Relaxed crystal structures

Lu5Re2O12 (C2/m), relaxed in PBEsol:
{"group": "C2/m", "cell": {"a": 12.12, "b": 5.537, "c": 7.335, "beta": 107.86}, "sites": [["Re", "4g", 0, 0.2844, 0], ["Lu", "4i", 0.1984, 0, 0.3595], ["Lu", "4i", 0.1856, 0, 0.8227], ["Lu", "2d", 0, 0.5, 0.5], ["O", "8j", 0.1676, 0.246, 0.0876], ["O", "8j", 0.153, 0.2474, 0.5717], ["O", "4i", 0.0008, 0, 0.1812], ["O", "4i", -0.0025, 0.5, 0.2083]]}

Bi5Re2O12 (C2/m), relaxed in PBEsol:
{"group": "C2/m", "cell": {"a": 12.962, "b": 5.702, "c": 7.802, "beta": 108.74}, "sites": [["Re", "4g", 0, 0.2844, 0], ["Bi", "4i", 0.1936, 0, 0.3518], ["Bi", "4i", 0.192, 0, 0.8239], ["Bi", "2d", 0, 0.5, 0.5], ["O", "8j", 0.1584, 0.256, 0.0975], ["O", "8j", 0.1553, 0.2484, 0.5825], ["O", "4i", -0.0016, 0, 0.1619], ["O", "4i", -0.0074, 0.5, 0.1941]]}

ReSb2O5 (C2), relaxed in PBEsol:
{"group": "I2", "cell": {"a": 8.9, "b": 5.506, "c": 8.92, "beta": 88.6}, "sites": [["Re", "2a", 0, 0.2775, 0], ["Re", "2a", 0, 0.7134, 0], ["Sb", "4c", 0.3271, -0.0519, 0.1212], ["Sb", "4c", 0.3473, 0.4444, 0.8679], ["O", "2b", 0.5, 0.1142, 0], ["O", "2b", 0.5, 0.6152, 0], ["O", "4c", 0.2256, 0.2622, 0.0337], ["O", "4c", 0.2248, 0.7459, -0.0472], ["O", "4c", 0.0156, -0.0029, 0.1429], ["O", "4c", -0.0071, 0.5004, 0.1768]]}

Pb2ReO5 (Ibam), relaxed in PBEsol:
{"group": "Ibam", "cell": {"a": 9.515, "b": 9.459, "c": 5.626}, "sites": [["Re", "4a", 0, 0, 0.25], ["Pb", "8j", 0.3558, 0.132, 0], ["O", "4b", 0.5, 0, 0.25], ["O", "8f", 0.192, 0, 0.25], ["O", "8j", 0.0112, 0.1486, 0]]}

Pb2ReO5 (C2/m), relaxed in PBEsol:
{"group": "I2/m", "cell": {"a": 9.516, "b": 5.718, "c": 9.271, "beta": 92.63}, "sites": [["Re", "4g", 0, 0.2287, 0], ["Pb", "4i", 0.3526, 0, 0.1206], ["Pb", "4i", 0.3591, 0.5, 0.8559], ["O", "4h", 0.5, 0.2515, 0], ["O", "8j", 0.1876, 0.2382, -0.033], ["O", "4i", 0.0397, 0, 0.1591], ["O", "4i", 0.0217, 0.5, 0.1331]]}
